Relaxed surfaces of V4Nb2O9 (Cc)

Miller indices refer to the conventional cell with roughly a = 5.1 Å, b = 8.9 Å, c = 14.6 Å, beta = 103.4°. A slab's termination, or an adsorbate's site, needn't be the most stable one. Unless it was free, the lattice is the bulk crystal's, which may come from another functional.

A (102) slab (24 Nb, 108 O and 48 V atoms, net moment 4 μB), relaxed in r2SCAN with the first 68 atoms held:
180
Lattice="8.8574 0 0 0 19.6796 0 0 0 25.9449" pbc="T T F"
O 1.443 6.642 11.077
O 7.452 6.591 11.121
O 1.406 16.431 11.121
O 7.415 16.482 11.077
O 4.387 6.542 11.181
O 4.47 16.382 11.181
Nb 0 8.067 11.361
Nb 0 17.907 11.361
O 4.437 9.472 11.528
O 4.42 19.312 11.528
V 1.46 4.648 11.614
O 1.428 9.472 11.583
O 7.437 9.483 11.585
V 7.398 14.487 11.614
O 1.421 19.323 11.585
O 7.43 19.312 11.583
V 2.924 0.982 11.709
V 5.923 0.985 11.71
V 8.848 1.159 11.731
Nb 7.387 4.724 11.686
V 2.934 10.825 11.71
V 5.934 10.822 11.709
V 0.009 10.999 11.731
Nb 1.47 14.563 11.686
O 1.571 2.568 11.95
O 7.282 2.583 11.931
O 1.576 12.423 11.931
O 7.287 12.407 11.95
O 4.408 2.447 12.014
O 4.449 12.287 12.014
O 5.872 4.881 12.92
O 2.986 14.721 12.92
O 3.023 4.831 12.964
O 8.816 4.781 13.024
O 0.041 14.621 13.024
O 5.834 14.67 12.964
Nb 4.429 6.306 13.204
Nb 4.429 16.146 13.204
O 0.009 7.711 13.371
O 3.008 7.722 13.429
O 5.856 7.712 13.426
O 3.001 17.551 13.426
O 5.849 17.562 13.429
O 8.849 17.551 13.371
V 5.889 2.887 13.457
Nb 2.959 2.963 13.53
V 2.969 12.726 13.457
Nb 5.899 12.803 13.53
V 1.505 9.061 13.552
V 7.363 9.064 13.553
V 4.438 9.238 13.574
V 1.495 18.904 13.553
V 7.352 18.901 13.552
V 4.42 19.078 13.574
O 2.853 0.823 13.775
O 5.999 0.807 13.793
O 2.858 10.647 13.793
O 6.004 10.662 13.775
O 8.837 0.686 13.857
O 0.021 10.526 13.857
O 1.443 3.121 14.764
O 7.452 3.07 14.808
O 1.406 12.91 14.808
O 7.415 12.96 14.764
O 4.387 3.02 14.868
O 4.47 12.86 14.868
Nb 0 4.546 15.048
Nb 0 14.385 15.048
O 1.302 0.156 7.401
O 7.489 0.198 7.36
O 1.368 10.037 7.36
O 7.555 9.995 7.401
Nb 8.742 1.436 7.776
O 7.503 3.144 7.804
O 1.336 3.175 7.84
O 4.371 3.34 7.809
Nb 0.115 11.276 7.776
O 1.354 12.983 7.804
O 7.521 13.015 7.84
O 4.487 13.179 7.809
V 1.509 8.088 7.927
V 7.348 17.928 7.927
V 2.889 4.398 8.047
V 5.908 4.532 7.999
V 5.969 14.238 8.047
V 2.949 14.372 7.999
O 1.628 6.056 8.128
O 7.206 6.192 8.098
Nb 7.469 8.164 8.102
O 7.23 15.896 8.128
O 1.651 16.032 8.098
Nb 1.388 18.004 8.102
V 8.842 4.724 8.201
V 0.015 14.564 8.201
O 4.354 5.89 8.427
O 4.503 15.729 8.427
O 5.715 8.426 9.002
O 3.142 18.266 9.002
O 3.075 8.4 9.168
O 5.782 18.24 9.168
O 0.104 8.266 9.316
O 8.753 18.105 9.316
Nb 4.432 9.794 9.635
Nb 4.425 19.634 9.635
O 2.998 1.378 9.715
O 5.83 1.395 9.703
O 8.832 1.37 9.697
V 5.846 6.424 9.749
O 0.026 11.21 9.697
O 3.027 11.235 9.703
O 5.859 11.217 9.715
V 3.012 16.264 9.749
V 1.498 2.75 9.842
V 7.327 2.765 9.824
Nb 2.958 6.5 9.766
V 1.53 12.605 9.824
V 7.359 12.589 9.842
Nb 5.9 16.34 9.766
V 4.417 2.928 9.902
V 4.441 12.767 9.902
O 2.829 4.348 10.048
O 6.023 4.357 10.047
O 2.834 14.197 10.047
O 6.029 14.188 10.048
O 8.828 4.201 10.197
O 0.029 14.041 10.197
O 4.517 5.962 15.183
O 4.341 15.802 15.183
V 1.518 1.148 15.327
O 1.446 5.946 15.33
O 7.452 5.953 15.344
V 7.339 10.988 15.327
O 1.405 15.793 15.344
O 7.411 15.785 15.33
V 2.968 7.27 15.396
V 6.04 7.351 15.377
V 5.89 17.109 15.396
V 2.818 17.191 15.377
Nb 7.38 1.211 15.53
V 0.016 7.488 15.451
Nb 1.477 11.05 15.53
V 8.841 17.328 15.451
O 4.458 8.743 15.625
O 7.272 8.917 15.629
O 4.399 18.583 15.625
O 1.585 18.756 15.629
O 1.635 8.906 15.65
O 7.222 18.746 15.65
O 8.82 1.281 16.583
O 0.038 11.121 16.583
O 3.061 1.368 16.825
O 5.857 1.418 16.781
Nb 4.425 2.982 16.778
O 5.796 11.208 16.825
O 3.001 11.258 16.781
Nb 4.433 12.822 16.778
O 0.044 4.348 16.97
O 8.813 14.188 16.97
V 4.447 5.781 17.11
V 4.411 15.621 17.11
V 3.093 9.187 17.155
V 5.764 19.027 17.155
O 5.787 4.245 17.282
O 3.085 4.285 17.31
V 7.323 5.635 17.342
V 1.49 5.7 17.323
Nb 5.553 9.319 17.306
O 3.07 14.084 17.282
O 5.773 14.125 17.31
V 1.534 15.475 17.342
V 7.367 15.54 17.323
Nb 3.305 19.158 17.306
O 0.046 6.905 17.417
O 2.919 7.097 17.424
O 5.938 7.213 17.399
O 8.811 16.745 17.417
O 5.939 16.937 17.424
O 2.92 17.053 17.399
O 4.342 9.388 18.677
O 4.515 19.228 18.677

A (11-1) slab (12 Nb, 54 O and 24 V atoms, net moment 1.9 μB), relaxed in r2SCAN with the first 38 atoms held:
90
Lattice="5.11 0 0 0.8496 14.3074 0 0 0 28.934" pbc="T T F"
O 2.263 5.928 11.785
V 0.487 7.096 11.851
O 3.888 8.276 12.077
O 5.487 10.671 12.312
V 2.141 11.742 12.367
O 3.795 13.016 12.419
V 2.147 14.304 12.694
O 4.704 1.1 12.754
O 1.245 3.455 12.963
V 3.024 4.51 13.116
O 4.677 5.808 13.348
V 2.969 7.076 13.408
O 1.244 8.138 13.496
Nb 4.712 9.302 13.607
O 3.072 10.526 13.766
O 1.399 12.851 14.001
V 4.734 14.023 14.04
O 2.182 0.904 14.277
O 3.862 3.285 14.55
Nb 0.454 4.255 14.559
O 2.09 5.631 14.64
V 0.458 6.924 14.898
O 3.872 8.025 14.96
O 5.574 10.379 15.121
Nb 2.169 11.332 15.297
O 3.794 12.736 15.525
V 2.112 14.005 15.602
O 4.654 0.748 15.685
Nb 3.016 1.921 15.805
O 1.376 3.146 15.887
O 4.829 5.473 16.18
V 3.053 6.64 16.247
O 1.344 7.82 16.472
O 2.944 10.215 16.707
V 4.708 11.286 16.762
O 1.251 12.56 16.814
O 2.16 0.644 17.149
V 4.713 13.848 17.089
O 4.67 6.404 7.515
O 1.532 8.833 7.669
V 3.099 7.467 7.811
O 3.806 3.938 8.656
V 0.344 5.038 8.719
V 5.531 7.578 8.878
O 2.051 6.225 8.963
O 3.865 8.719 9.126
Nb 2.062 9.645 9.348
O 5.752 11.041 9.379
O 3.829 13.222 9.776
V 1.359 0.026 9.946
O 4.811 1.247 9.989
O 1.221 3.663 10.065
Nb 2.918 4.635 10.062
O 4.639 6.106 10.238
V 3.031 7.369 10.477
O 1.267 8.434 10.596
O 3.044 10.809 10.746
Nb 4.713 11.767 10.755
V 3.7 0.165 11.228
O 1.158 13.186 11.205
O 2.082 1.289 11.299
Nb 0.346 2.426 11.4
O 3.878 3.596 11.501
O 3.822 2.991 17.275
V 0.503 4.028 17.523
O 2.068 5.405 17.656
V 5.486 6.601 17.809
O 3.731 7.62 17.957
Nb 2.097 8.89 17.962
O 5.642 10.087 18.2
O 3.969 12.41 18.413
V 2.207 13.578 18.428
O 4.736 0.455 18.658
O 4.593 5.168 18.926
O 1.519 2.992 19.119
Nb 3.393 3.611 19.147
V 2.878 6.29 19.207
O 1.402 7.552 19.259
O 3.079 9.802 19.557
Nb 4.692 10.896 19.82
O 1.227 12.356 19.921
Nb 0.284 1.728 19.967
V 4.607 13.607 20.033
O 2.038 0.343 20.077
O 4.157 2.982 20.764
V 2.136 10.853 20.887
O 3.671 12.146 21.118
O 5.566 10.043 21.232
O 4.845 0.392 21.373
V 2.071 13.468 21.409
